Relaxed point defects in Hg2CdTe3 (Cc)

Each is one defect in a periodic cell, named by the atoms that it adds and removes. Nearby atoms may have rearranged, and its site needn't be the most stable one. Unless it was free, the lattice is the bulk crystal's, which may come from another functional.

One interstitial N atom (Cd8Hg16NTe24, charge -3), loosely relaxed in r2SCAN+rVV10:
49
Lattice="6.6615 -6.9181 -7.5317 6.6615 6.9181 -7.5317 9.3134 -6.9181 7.5376" pbc="T T T"
Hg 11.897 -1.127 -11.44
Te 14.603 -1.126 -10.391
Te 10.693 1.206 -10.391
Te 10.664 -3.442 -10.336
Hg 10.836 1.048 -7.577
Hg 10.723 -3.428 -7.464
Cd 14.696 -1.233 -7.549
Cd 6.676 -1.071 -7.398
Hg 7.361 3.191 -7.39
Hg 14.643 -6.311 -7.137
Te 13.399 -3.581 -6.705
Te 9.271 -5.71 -6.6
Te 17.406 -5.622 -6.582
Te 13.511 1.094 -6.642
Te 9.371 -1.118 -6.549
Te 10.015 3.503 -6.441
Hg 13.286 -3.361 -3.914
Cd 5.321 1.185 -3.875
Cd 9.416 -5.826 -3.784
Cd 17.33 -5.622 -3.815
Cd 13.451 1.057 -3.818
Hg 17.262 -10.329 -3.694
Hg 5.468 -3.389 -3.675
Hg 9.268 -0.991 -3.706
Hg 9.09 3.361 -3.727
Te 12.017 -10.377 -3.459
Hg 13.386 -7.876 -3.472
Te 3.912 -1.107 -2.973
Te 8.137 -3.462 -2.803
Te 11.977 -1.099 -2.772
Te 16.096 -7.949 -2.706
Te 11.973 -5.609 -2.655
Te 15.852 -3.491 -2.742
Te 7.855 1.151 -2.631
Hg 12.168 -10.494 -0.648
Cd 3.963 -0.947 -0.217
Hg 8.128 -3.384 0.043
Cd 12.073 -0.998 0.1
Hg 15.761 -12.63 0.233
Hg 11.8 -5.922 0.279
Te 14.76 -1.323 0.849
Te 10.66 -8.346 0.942
Te 14.565 -5.677 0.875
Te 14.612 -10.246 1.048
Te 10.771 -3.378 1.008
Te 6.362 -1.55 1.211
N 5.305 -3.247 1.931
Hg 10.413 -8.134 3.727
Te 9.358 -5.739 4.842

One interstitial N atom (Cd8Hg16NTe24, charge -1), loosely relaxed in r2SCAN+rVV10:
49
Lattice="6.6615 -6.9181 -7.5317 6.6615 6.9181 -7.5317 9.3134 -6.9181 7.5376" pbc="T T T"
Hg 12.023 -1.135 -11.276
Te 10.762 1.234 -10.45
Te 10.782 -3.485 -10.32
Te 14.7 -1.208 -10.323
Hg 14.745 -5.862 -7.767
Hg 10.251 0.784 -7.709
Hg 10.885 -3.417 -7.475
Cd 14.677 -1.156 -7.499
Hg 6.652 -5.533 -7.404
Hg 6.768 3.546 -7.382
N 8.574 -0.187 -6.768
Te 17.378 -5.748 -6.682
Te 9.371 -5.829 -6.624
Te 13.532 -3.577 -6.58
Te 9.449 3.41 -6.628
Te 12.988 0.869 -6.548
Te 8.964 -2.02 -6.091
Cd 17.419 -5.757 -3.871
Hg 5.485 -3.362 -3.907
Hg 13.219 -8.085 -3.781
Cd 9.276 -5.804 -3.811
Cd 5.43 1.113 -3.817
Cd 13.336 1.17 -3.765
Hg 9.312 3.415 -3.821
Hg 17.423 -10.43 -3.69
Hg 13.456 -3.586 -3.745
Hg 9.724 -1.399 -3.518
Te 15.988 -8.042 -3.036
Te 8.132 0.974 -3.014
Te 4.024 -1.135 -2.877
Te 11.98 -10.401 -2.803
Te 11.947 -5.767 -2.819
Te 16.103 -3.518 -2.751
Te 8.006 -3.566 -2.617
Te 12.311 -1.222 -2.63
Cd 16.052 -7.421 -0.349
Cd 4.004 -1.196 -0.057
Hg 11.728 -5.655 0.014
Hg 12.14 -10.35 0.085
Hg 7.575 -3.684 0.203
Cd 12.017 -1.24 0.184
Te 14.784 -9.995 0.811
Te 14.431 -5.542 0.926
Te 6.651 -1.122 0.914
Te 10.653 -8.07 0.964
Te 10.408 -3.404 0.998
Te 14.716 -1.041 0.974
Hg 10.607 -8.052 3.81
Te 9.322 -5.74 4.763

One interstitial N atom (Cd8Hg16NTe24, charge +1), loosely relaxed in r2SCAN+rVV10:
49
Lattice="6.6615 -6.9181 -7.5317 6.6615 6.9181 -7.5317 9.3134 -6.9181 7.5376" pbc="T T T"
Hg 11.922 -1.144 -11.134
Hg 15.493 -3.642 -10.801
Te 10.714 -3.524 -10.356
Te 14.661 -1.051 -10.399
Te 10.682 1.225 -10.349
Hg 6.775 -5.78 -7.621
Cd 14.679 -1.184 -7.591
Hg 10.722 -3.401 -7.497
Cd 6.769 -1.171 -7.547
Hg 10.565 1.344 -7.492
Hg 18.621 -3.509 -7.151
Hg 14.259 -6.156 -7.144
Te 9.426 -5.768 -6.687
Te 17.213 -5.842 -6.74
Te 13.413 -3.492 -6.644
Te 9.413 -1.108 -6.615
Te 13.306 1.05 -6.64
Te 9.619 3.611 -6.206
Cd 9.488 -5.807 -3.878
Cd 17.422 -5.765 -3.927
Hg 5.451 -3.493 -3.817
Hg 13.353 -3.364 -3.828
Hg 9.422 -1.215 -3.818
Cd 5.395 1.139 -3.799
Cd 13.276 1.232 -3.826
Hg 13.538 -8.046 -3.485
Te 11.788 -10.292 -3.207
Te 3.993 -1.185 -3.04
Te 12.109 -5.715 -2.863
Te 8.095 -3.533 -2.873
Te 16.083 -3.472 -2.913
Te 16.207 -8.061 -2.827
Te 12.066 -1.099 -2.819
Te 7.907 0.834 -2.591
Cd 3.949 -1.141 -0.274
Hg 15.642 -3.387 -0.175
Hg 12.052 -5.67 -0.036
Hg 7.992 -3.586 -0.039
Cd 12.115 -1.134 0.004
Te 14.711 -10.4 0.843
Te 10.7 -8.003 0.811
Te 14.755 -5.788 0.915
Te 10.685 -3.408 0.896
Te 14.748 -1.084 1.037
Te 6.374 -1.607 1.188
N 4.714 -2.708 2.337
Hg 10.578 -8.007 3.653
Hg 10.72 -3.528 3.71
Te 9.289 -5.743 4.639

One interstitial N atom (Cd8Hg16NTe24, charge -2, atomic moments summing to 0.6 μB), relaxed in r2SCAN+rVV10:
49
Lattice="6.6615 -6.9181 -7.5317 6.6615 6.9181 -7.5317 9.3134 -6.9181 7.5376" pbc="T T T"
Hg 11.932 -1.151 -11.401
Hg 15.678 -3.578 -11.138
Te 14.615 -1.094 -10.362
Te 10.7 1.187 -10.392
Te 10.677 -3.455 -10.341
Hg 10.759 1.086 -7.564
Hg 10.805 -3.428 -7.473
Cd 14.723 -1.185 -7.527
Cd 6.739 -1.071 -7.454
Hg 7.228 3.346 -7.487
Hg 6.574 -5.731 -7.367
Hg 14.548 -6.37 -7.124
Te 17.344 -5.642 -6.691
Te 13.476 -3.566 -6.695
Te 9.344 -5.716 -6.603
Te 13.439 1.09 -6.606
Te 9.403 -1.153 -6.543
Te 9.85 3.479 -6.376
Cd 17.392 -5.641 -3.909
Hg 13.309 -3.355 -3.909
Cd 5.334 1.181 -3.873
Cd 9.425 -5.805 -3.781
Cd 13.404 1.107 -3.785
Hg 17.282 -10.355 -3.708
Hg 5.431 -3.412 -3.704
Hg 9.282 -1.035 -3.7
Hg 13.42 -7.921 -3.442
Te 11.923 -10.367 -3.312
Te 3.93 -1.113 -2.978
Te 16.133 -7.947 -2.76
Te 8.097 -3.472 -2.801
Te 15.944 -3.491 -2.816
Te 11.994 -1.114 -2.784
Te 12.015 -5.616 -2.71
Te 7.839 1.074 -2.596
Hg 12.196 -10.482 -0.455
Cd 3.921 -1.032 -0.214
Hg 8.038 -3.417 0.044
Cd 12.063 -1.031 0.07
Hg 11.899 -5.785 0.192
Te 10.736 -8.222 0.861
Te 14.666 -5.671 0.871
Te 14.752 -1.272 0.872
Te 14.7 -10.269 0.994
Te 10.714 -3.36 0.987
Te 6.286 -1.608 1.283
N 5.121 -3.22 2.095
Hg 10.473 -8.114 3.661
Te 9.358 -5.759 4.792

One interstitial N atom (Cd8Hg16NTe24, atomic moments summing to 0.7 μB), loosely relaxed in r2SCAN+rVV10:
49
Lattice="6.6615 -6.9181 -7.5317 6.6615 6.9181 -7.5317 9.3134 -6.9181 7.5376" pbc="T T T"
Hg 16.064 -3.433 -11.31
Hg 11.998 -1.152 -11.293
Te 10.736 1.232 -10.481
Te 14.686 -1.167 -10.37
Te 10.706 -3.423 -10.251
Hg 10.302 0.892 -7.733
Hg 14.751 -5.87 -7.606
Cd 14.719 -1.109 -7.557
Hg 6.647 -5.611 -7.496
Hg 11.001 -3.577 -7.427
Hg 6.754 3.53 -7.444
N 8.715 -0.485 -7.171
Te 9.369 -5.87 -6.663
Te 17.413 -5.777 -6.678
Te 13.042 0.941 -6.62
Te 9.412 3.379 -6.6
Te 13.606 -3.512 -6.546
Te 9.067 -2.088 -6.046
Cd 9.331 -5.799 -3.855
Cd 17.394 -5.718 -3.878
Hg 5.436 -3.343 -3.855
Hg 13.277 -8.073 -3.78
Cd 13.322 1.165 -3.832
Hg 17.354 -10.372 -3.662
Hg 13.38 -3.544 -3.715
Cd 5.326 1.191 -3.746
Hg 9.43 -1.231 -3.261
Te 15.99 -7.986 -2.962
Te 4 -1.124 -2.867
Te 8.03 1.15 -2.893
Te 12.038 -10.391 -2.801
Te 11.958 -5.777 -2.809
Te 16.049 -3.497 -2.771
Te 12.15 -1.181 -2.754
Te 7.998 -3.59 -2.661
Cd 15.911 -7.619 -0.204
Cd 4.021 -1.244 -0.063
Hg 11.8 -5.665 0.03
Hg 12.103 -10.342 0.069
Cd 12.058 -1.227 0.064
Hg 7.762 -3.654 0.198
Te 14.765 -10.114 0.857
Te 6.659 -1.163 0.918
Te 10.674 -8.059 0.964
Te 14.491 -5.56 0.981
Te 10.515 -3.396 1.009
Te 14.715 -1.073 0.955
Hg 10.594 -8.068 3.809
Te 9.301 -5.742 4.713
